Relaxed surfaces of NiSiAl (Cmce)

Miller indices refer to the conventional cell with roughly a = 10.1 Å, b = 5.6 Å, c = 5.6 Å. A slab's termination, or an adsorbate's site, needn't be the most stable one. Unless it was free, the lattice is the bulk crystal's, which may come from another functional.

A (201) slab (12 Al, 12 Ni and 12 Si atoms), relaxed in r2SCAN:
36
Lattice="5.5311 0 0 -2.7656 7.6864 0 0 0 23.8823" pbc="T T F"
Al 1.298 6.897 6.937
Al -1.506 7.08 7.108
Ni 2.765 1.314 7.153
Si 1.302 3.168 7.175
Si 4.22 3.191 7.176
Ni 2.747 5.013 7.21
Al 4.346 1.155 8.878
Si -1.38 5.108 9.003
Si 1.368 5.1 9.016
Ni 0.011 6.978 9.1
Al 1.603 1.431 9.179
Ni -0.002 3.24 9.155
Al 3.891 3.066 10.834
Ni 2.765 5.214 10.917
Ni 0 1.275 11.012
Si -1.368 7.1 10.964
Si 1.38 7.101 10.97
Al 1.179 3.395 11.163
Al -1.179 5.075 12.719
Si 1.368 1.37 12.919
Si 4.151 1.368 12.912
Ni 0 7.194 12.87
Ni 2.766 3.255 12.966
Al 1.64 5.404 13.048
Ni 0.002 5.229 14.727
Al -1.603 7.038 14.703
Ni -0.011 1.491 14.783
Si 1.38 3.362 14.879
Si 4.163 3.369 14.866
Al 1.185 7.314 15.004
Ni 2.784 3.456 16.672
Si -1.302 5.301 16.707
Si 1.311 5.278 16.707
Ni 2.766 7.155 16.73
Al 1.506 1.39 16.774
Al 4.233 1.573 16.945

A (311) slab (16 Al, 16 Ni and 16 Si atoms), relaxed in r2SCAN:
48
Lattice="7.819 0 0 -1.95 7.9326 0 0 0 24.099" pbc="T T F"
Al -0.006 1.873 7.231
Si 1.965 5.315 7.642
Si 5.856 5.319 7.732
Ni 1.948 3.076 7.894
Ni 5.88 3.089 7.935
Al 2.301 0.726 7.965
Al 5.504 0.746 7.974
Ni 0.017 6.261 8.463
Ni 3.894 6.273 8.453
Si 3.901 3.931 8.74
Si 0.018 3.979 8.748
Al 5.863 7.544 9.019
Al 1.958 7.087 9.531
Si 1.965 2.477 10.083
Si 5.849 2.463 10.115
Ni 1.95 0.186 10.446
Ni 5.859 0.188 10.452
Al 4.302 5.75 10.697
Al -0.401 5.767 10.726
Ni 0 3.374 11.036
Ni 3.901 3.364 11.058
Si -0.001 1.057 11.377
Si 3.901 1.062 11.404
Al 1.951 4.486 11.881
Al 5.861 4.123 12.218
Si 3.912 7.548 12.695
Si -0.005 7.552 12.722
Ni 3.912 5.246 13.041
Ni -0.006 5.236 13.063
Al 0.395 2.843 13.373
Al 3.511 2.86 13.402
Ni 3.903 0.489 13.647
Ni -0.006 0.491 13.653
Si 1.964 6.147 13.984
Si 5.848 6.133 14.016
Al 5.855 1.523 14.568
Al 1.95 1.065 15.08
Si -0.025 4.63 15.351
Si 3.911 4.678 15.359
Ni -0.023 2.349 15.636
Ni 3.918 2.336 15.646
Al 2.308 7.863 16.125
Al 5.512 7.883 16.134
Ni 1.932 5.521 16.164
Ni 5.865 5.533 16.205
Si 1.956 3.291 16.367
Si 5.848 3.294 16.457
Al 0 6.736 16.868
